Relaxed surfaces of Y3Ga5O12 (Ia-3d)

Miller indices refer to the conventional cell with roughly a = 12.3 Å. A slab's termination, or an adsorbate's site, needn't be the most stable one. Unless it was free, the lattice is the bulk crystal's, which may come from another functional.

A (100) slab (40 Ga, 96 O and 24 Y atoms), relaxed in r2SCAN with the first 68 atoms held:
160
Lattice="12.2819 0 0 0 12.2819 0 0 0 27.5819" pbc="T T F"
O 8.873 1.229 11.577
O 3.409 4.912 11.577
O 9.55 7.37 11.577
O 2.732 11.053 11.577
O 4.912 2.392 11.917
O 7.37 3.749 11.917
O 1.229 8.533 11.917
O 11.053 9.89 11.917
Ga 1.535 0 12.256
Y 4.606 0 12.256
Ga 7.676 0 12.256
Y 10.747 0 12.256
Ga 3.07 3.07 12.256
Ga 9.211 3.07 12.256
Y 1.535 6.141 12.256
Ga 4.606 6.141 12.256
Y 7.676 6.141 12.256
Ga 10.747 6.141 12.256
Ga 3.07 9.211 12.256
Ga 9.211 9.211 12.256
O 11.053 2.392 12.594
O 1.229 3.749 12.594
O 7.37 8.533 12.594
O 4.912 9.89 12.594
O 2.732 1.229 12.934
O 9.55 4.912 12.934
O 3.409 7.37 12.934
O 8.873 11.053 12.934
O 6.48 0.678 13.485
O 5.802 5.463 13.485
O 11.943 6.819 13.485
O 0.339 11.604 13.485
Ga 0 3.07 13.791
Y 6.141 3.07 13.791
Y 0 9.211 13.791
Ga 6.141 9.211 13.791
O 8.533 2.732 14.097
O 3.749 3.409 14.097
O 9.89 8.873 14.097
O 2.392 9.55 14.097
O 10.441 0.339 14.648
O 1.841 5.802 14.648
O 7.982 6.48 14.648
O 4.3 11.943 14.648
O 0.678 1.841 14.988
O 11.604 4.3 14.988
O 5.463 7.982 14.988
O 6.819 10.441 14.988
Ga 0 0 15.326
Ga 6.141 0 15.326
Y 3.07 1.535 15.326
Ga 9.211 1.535 15.326
Ga 3.07 4.606 15.326
Y 9.211 4.606 15.326
Ga 0 6.141 15.326
Ga 6.141 6.141 15.326
Y 3.07 7.676 15.326
Ga 9.211 7.676 15.326
Ga 3.07 10.747 15.326
Y 9.211 10.747 15.326
O 5.463 1.841 15.665
O 6.819 4.3 15.665
O 0.678 7.982 15.665
O 11.604 10.441 15.665
O 7.982 0.339 16.005
O 4.3 5.802 16.005
O 10.441 6.48 16.005
O 1.841 11.943 16.005
Y 0 9.211 7.834
Ga 6.141 9.211 7.768
O 3.497 2.838 7.908
O 8.785 3.303 7.908
O 2.183 8.921 8.015
O 10.099 9.502 8.015
O 7.201 7.998 8.314
O 5.081 10.425 8.314
O 4.587 6.807 8.437
O 7.695 11.616 8.437
O 1.761 0.225 8.615
O 10.521 5.916 8.615
O 11.463 1.754 8.909
O 0.819 4.387 8.909
Ga 3.021 1.547 9.006
Ga 9.261 4.594 9.006
Ga 3.132 7.728 9.112
Ga 9.15 10.695 9.112
Y 9.195 1.675 9.176
Y 3.087 4.466 9.176
Y 9.353 7.673 9.242
Y 2.929 10.749 9.242
Ga 6.213 0.066 9.333
Ga 12.248 0.17 9.331
Ga 0.034 5.971 9.331
Ga 6.069 6.075 9.333
O 11.8 7.925 9.471
O 0.482 10.498 9.471
O 6.882 1.735 9.639
O 5.4 4.406 9.639
O 4.344 0.261 9.68
O 7.938 5.88 9.68
O 1.933 6.554 9.824
O 10.349 11.869 9.824
O 2.413 2.63 10.445
O 9.869 3.511 10.445
O 3.803 8.933 10.407
O 8.478 9.49 10.407
Y 0 3.07 10.508
Ga 6.141 3.07 10.629
Ga 0 9.211 10.748
Y 6.141 9.211 10.829
O 0.311 0.665 11.105
O 11.971 5.476 11.105
O 5.834 6.922 11.059
O 6.448 11.501 11.059
O 9.917 2.741 16.466
O 2.365 3.4 16.466
O 8.592 8.916 16.517
O 3.69 9.506 16.517
Y 0 3.07 16.81
Ga 6.141 3.07 16.805
Ga 0 9.211 16.994
Y 6.141 9.211 17.106
O 11.934 0.71 17.212
O 0.348 5.431 17.212
O 6.499 6.797 17.199
O 5.782 11.626 17.199
O 3.394 1.233 17.776
O 8.888 4.908 17.776
O 7.383 2.601 18.066
O 4.899 3.54 18.066
O 11.022 8.42 18.075
O 1.26 10.003 18.075
Ga 9.23 3.015 18.191
Ga 3.052 3.126 18.191
O 2.445 7.275 18.187
O 9.837 11.148 18.187
Ga 9.241 9.142 18.327
Ga 3.041 9.28 18.327
Y 1.534 0.006 18.353
Y 10.748 6.135 18.353
Y 4.586 6.265 18.4
Y 7.696 12.158 18.4
Ga 4.631 0.005 18.51
Ga 7.651 6.136 18.51
O 4.714 8.435 18.646
O 7.568 9.988 18.646
Ga 10.789 0.395 18.715
O 1.36 2.543 18.674
O 10.922 3.598 18.674
Ga 1.493 5.746 18.715
O 8.924 7.334 19.044
O 3.358 11.089 19.044
O 9.262 1.363 19.09
O 3.02 4.778 19.09
O 5.843 0.889 19.599
O 6.439 5.252 19.599
Y 6.141 3.07 19.732
Ga 0 3.07 19.781
O 12.03 1.091 19.953
O 0.252 5.05 19.953

A (110) slab (40 Ga, 96 O and 24 Y atoms), relaxed in r2SCAN:
160
Lattice="10.6365 0 0 -3.5455 10.0282 0 0 0 32.6693" pbc="T T F"
O 6.926 2.018 7.935
O -0.927 6.586 7.887
O 6.734 5.203 8.004
Ga 8.557 5.298 8.025
O 1.58 3.888 8.165
O 5.591 8.238 8.183
O 2.319 8.614 8.472
O 9.304 0.95 8.739
Ga 6.183 3.413 8.672
Y 2.537 2.179 8.826
Ga 5.477 6.533 8.751
Y 0.019 8.343 8.815
O 4.404 3.386 8.886
Y 7.104 0.3 9.066
Ga 6.62 9.418 9.076
O -2.186 9.756 9.124
O 3.981 0.392 9.169
O -1.401 4.197 9.343
O 3.791 5.976 9.3
Ga 9.634 2.374 9.832
Y 0.826 4.868 9.785
Ga 2.879 7.477 9.785
O 1.129 7.063 10.29
O 0.768 2.604 10.36
O 6.679 3.782 10.496
O 6.118 6.493 10.473
O -1.349 7.762 10.803
Ga 4.355 0.766 10.91
Y 4.459 4.311 10.909
Ga -2.226 9.343 10.988
O 6.171 0.989 11.122
O 3.332 2.27 11.05
Y 7.999 5.625 11.117
O 3.814 8.422 11.064
O 6.531 9.158 11.059
O 8.751 1.857 11.322
O 2.259 4.501 11.689
O -0.461 5.537 11.826
Ga 5.412 7.605 11.882
Ga 7.104 2.532 11.981
Ga 0.133 7.42 12.017
Ga 1.757 2.559 12.077
O 0.543 9.433 12.14
O 1.426 0.56 12.307
O 4.525 5.94 12.637
O 5.469 3.273 12.827
O 7.972 4.185 12.828
O 7.057 6.827 12.849
Y 9.791 0.644 12.979
Ga 2.742 5.674 13.038
Y 2.743 9.445 12.955
O 0.165 2.838 13.135
O 1.741 7.221 13.059
Ga -0.859 4.363 13.169
O 4.962 8.738 13.44
O 7.557 1.326 13.528
O 2.673 2.346 13.83
O -0.783 7.735 13.767
Y 2.723 0.014 14.208
Ga 4.473 2.516 14.176
Y 6.228 5.054 14.174
Ga -2.568 7.534 14.214
O 4.878 0.759 14.541
O -2.985 9.275 14.595
O -0.441 4.985 14.846
O 2.363 5.096 14.754
O 9.816 1.429 15.24
Ga 8.031 1.882 15.22
Ga 4.524 8.188 15.172
O 2.733 8.625 15.194
Y 0.943 3.132 15.292
Y 0.968 6.919 15.255
O 4.866 3.724 15.507
O 7.667 6.327 15.543
O 7.675 3.656 15.624
O 4.869 6.416 15.576
O 1.704 1.096 16.117
O 0.198 8.939 16.126
Ga 0.069 0.006 16.349
Ga 5.388 0.006 16.32
Ga 3.602 5.031 16.304
Ga -1.716 5.031 16.366
O 5.516 8.939 16.543
O 7.022 1.096 16.552
O 2.357 3.656 17.046
O 2.349 6.327 17.126
O -0.449 6.416 17.093
O -0.452 3.724 17.162
O 4.498 1.429 17.429
Ga 2.713 1.882 17.449
Y 6.261 3.132 17.377
Y 6.286 6.919 17.414
Ga -0.794 8.188 17.497
O -2.585 8.625 17.475
O 4.877 4.985 17.824
O 7.682 5.096 17.915
O 10.196 0.759 18.129
O 2.333 9.275 18.074
Y 8.041 0.014 18.461
Ga -0.845 2.516 18.493
Y 0.91 5.054 18.496
Ga 2.751 7.534 18.455
O 7.991 2.346 18.839
O 4.535 7.735 18.903
O 2.239 1.326 19.142
O -0.356 8.738 19.229
O 5.483 2.838 19.535
Ga 4.459 4.363 19.5
Ga 8.061 5.674 19.631
O 7.059 7.221 19.61
Y 4.473 0.644 19.69
Y -2.576 9.445 19.715
O 0.15 3.273 19.843
O 2.654 4.185 19.841
O 1.739 6.827 19.821
O -0.793 5.94 20.032
O 6.745 0.56 20.362
O 5.861 9.433 20.529
Ga 7.075 2.559 20.592
Ga 1.785 2.532 20.689
Ga 5.451 7.42 20.652
O 4.857 5.537 20.843
Ga 0.094 7.605 20.787
O 7.577 4.501 20.98
O 3.432 1.857 21.347
O 0.853 0.989 21.547
O 8.65 2.27 21.619
Y 2.681 5.625 21.552
O -1.505 8.422 21.605
O 1.213 9.158 21.61
Ga 3.092 9.343 21.681
Ga 9.673 0.766 21.759
Y -0.86 4.311 21.76
O 3.969 7.762 21.867
O 1.361 3.782 22.173
O 0.799 6.493 22.197
O 6.086 2.604 22.309
O 6.447 7.063 22.379
Ga 4.316 2.374 22.837
Y 6.145 4.868 22.884
Ga -2.44 7.477 22.884
O 3.917 4.197 23.326
O -1.528 5.976 23.369
O 9.3 0.392 23.5
O 3.132 9.756 23.545
Y 1.786 0.3 23.603
Ga 1.302 9.418 23.593
Y 7.855 2.179 23.844
O -0.914 3.386 23.783
O 3.986 0.95 23.931
Ga 0.159 6.533 23.918
Y 5.337 8.343 23.854
Ga 0.865 3.413 23.997
O -3 8.614 24.198
O 6.899 3.888 24.505
O 0.273 8.238 24.487
Ga 3.239 5.298 24.644
O 1.608 2.018 24.734
O 1.416 5.203 24.665
O 4.391 6.586 24.783

A (100) slab (40 Ga, 96 O and 24 Y atoms), relaxed in r2SCAN with the first 64 atoms held:
160
Lattice="12.2819 0 0 0 12.2819 0 0 0 27.2757" pbc="T T F"
O 3.409 1.229 11.577
O 8.873 4.912 11.577
O 2.732 7.37 11.577
O 9.55 11.053 11.577
O 7.37 2.392 11.917
O 4.912 3.749 11.917
O 11.053 8.533 11.917
O 1.229 9.89 11.917
Y 1.535 0 12.256
Ga 4.606 0 12.256
Y 7.676 0 12.256
Ga 10.747 0 12.256
Ga 3.07 3.07 12.256
Ga 9.211 3.07 12.256
Ga 1.535 6.141 12.256
Y 4.606 6.141 12.256
Ga 7.676 6.141 12.256
Y 10.747 6.141 12.256
Ga 3.07 9.211 12.256
Ga 9.211 9.211 12.256
O 1.229 2.392 12.594
O 11.053 3.749 12.594
O 4.912 8.533 12.594
O 7.37 9.89 12.594
O 9.55 1.229 12.934
O 2.732 4.912 12.934
O 8.873 7.37 12.934
O 3.409 11.053 12.934
O 5.802 0.678 13.485
O 6.48 5.463 13.485
O 0.339 6.819 13.485
O 11.943 11.604 13.485
Ga 0 3.07 13.791
Y 6.141 3.07 13.791
Y 0 9.211 13.791
Ga 6.141 9.211 13.791
O 3.749 2.732 14.097
O 8.533 3.409 14.097
O 2.392 8.873 14.097
O 9.89 9.55 14.097
O 1.841 0.339 14.648
O 10.441 5.802 14.648
O 4.3 6.48 14.648
O 7.982 11.943 14.648
O 11.604 1.841 14.988
O 0.678 4.3 14.988
O 6.819 7.982 14.988
O 5.463 10.441 14.988
Ga 0 0 15.326
Ga 6.141 0 15.326
Ga 3.07 1.535 15.326
Y 9.211 1.535 15.326
Y 3.07 4.606 15.326
Ga 9.211 4.606 15.326
Ga 0 6.141 15.326
Ga 6.141 6.141 15.326
Ga 3.07 7.676 15.326
Y 9.211 7.676 15.326
Y 3.07 10.747 15.326
Ga 9.211 10.747 15.326
O 6.819 1.841 15.665
O 5.463 4.3 15.665
O 11.604 7.982 15.665
O 0.678 10.441 15.665
Ga 0 3.07 7.326
Ga 6.141 9.211 7.326
Y 6.141 3.07 7.85
Y 0 9.211 7.85
O 8.331 2.771 7.965
O 3.951 3.37 7.965
O 10.092 8.912 7.965
O 2.19 9.511 7.965
O 10.468 0.284 8.536
O 1.814 5.857 8.536
O 7.955 6.425 8.536
O 4.327 11.998 8.536
O 0.724 1.847 8.747
O 11.558 4.294 8.747
O 5.417 7.988 8.747
O 6.865 10.435 8.747
Ga 9.196 1.543 9.062
Ga 3.086 4.597 9.062
Ga 9.227 7.684 9.062
Ga 3.055 10.738 9.062
Ga 12.23 0.186 9.302
Y 3.103 1.559 9.287
Y 9.178 4.582 9.287
Ga 0.052 5.955 9.302
Ga 6.193 6.327 9.302
Y 3.038 7.7 9.287
Y 9.244 10.723 9.287
Ga 6.089 12.096 9.302
O 5.625 1.772 9.46
O 6.657 4.369 9.46
O 0.516 7.913 9.46
O 11.766 10.51 9.46
O 7.965 0.306 9.709
O 4.317 5.835 9.709
O 10.458 6.447 9.709
O 1.824 11.976 9.709
O 9.869 2.707 10.349
O 2.413 3.434 10.349
O 8.554 8.848 10.349
O 3.728 9.575 10.349
Y 0 3.07 10.727
Y 6.141 9.211 10.727
Ga 6.141 3.07 10.766
Ga 0 9.211 10.766
O 11.939 0.739 11.048
O 0.343 5.402 11.048
O 6.484 6.88 11.048
O 5.798 11.543 11.048
O 4.285 0.314 15.921
O 7.997 5.827 15.921
O 1.856 6.455 15.921
O 10.426 11.968 15.921
O 2.338 2.748 16.44
O 9.944 3.393 16.44
O 3.803 8.889 16.44
O 8.479 9.534 16.44
Ga 6.141 3.07 16.968
Ga 0 9.211 16.968
O 0.349 0.679 17.107
Y 0 3.07 17.07
O 11.933 5.462 17.107
O 5.792 6.82 17.107
Y 6.141 9.211 17.07
O 6.49 11.603 17.107
O 8.78 1.259 17.704
O 3.502 4.882 17.704
O 9.643 7.4 17.704
O 2.639 11.023 17.704
O 4.801 2.342 17.926
O 7.481 3.799 17.926
O 1.34 8.483 17.926
O 10.942 9.94 17.926
Ga 3.039 2.985 18.231
Ga 9.243 3.156 18.231
Ga 3.102 9.126 18.231
Ga 9.18 9.297 18.231
Y 4.6 0.045 18.384
Y 7.682 6.096 18.384
Y 1.541 6.186 18.384
Y 10.741 12.237 18.384
Ga 1.481 0.023 18.461
Ga 10.801 6.118 18.461
Ga 4.66 6.164 18.461
Ga 7.622 12.259 18.461
O 10.867 2.28 18.656
O 1.415 3.861 18.656
O 7.556 8.421 18.656
O 4.726 10.002 18.656
O 2.756 1.237 18.939
O 9.526 4.904 18.939
O 3.385 7.378 18.939
O 8.897 11.045 18.939
O 6.338 0.484 19.61
O 5.944 5.657 19.61
O 12.085 6.625 19.61
O 0.197 11.798 19.61
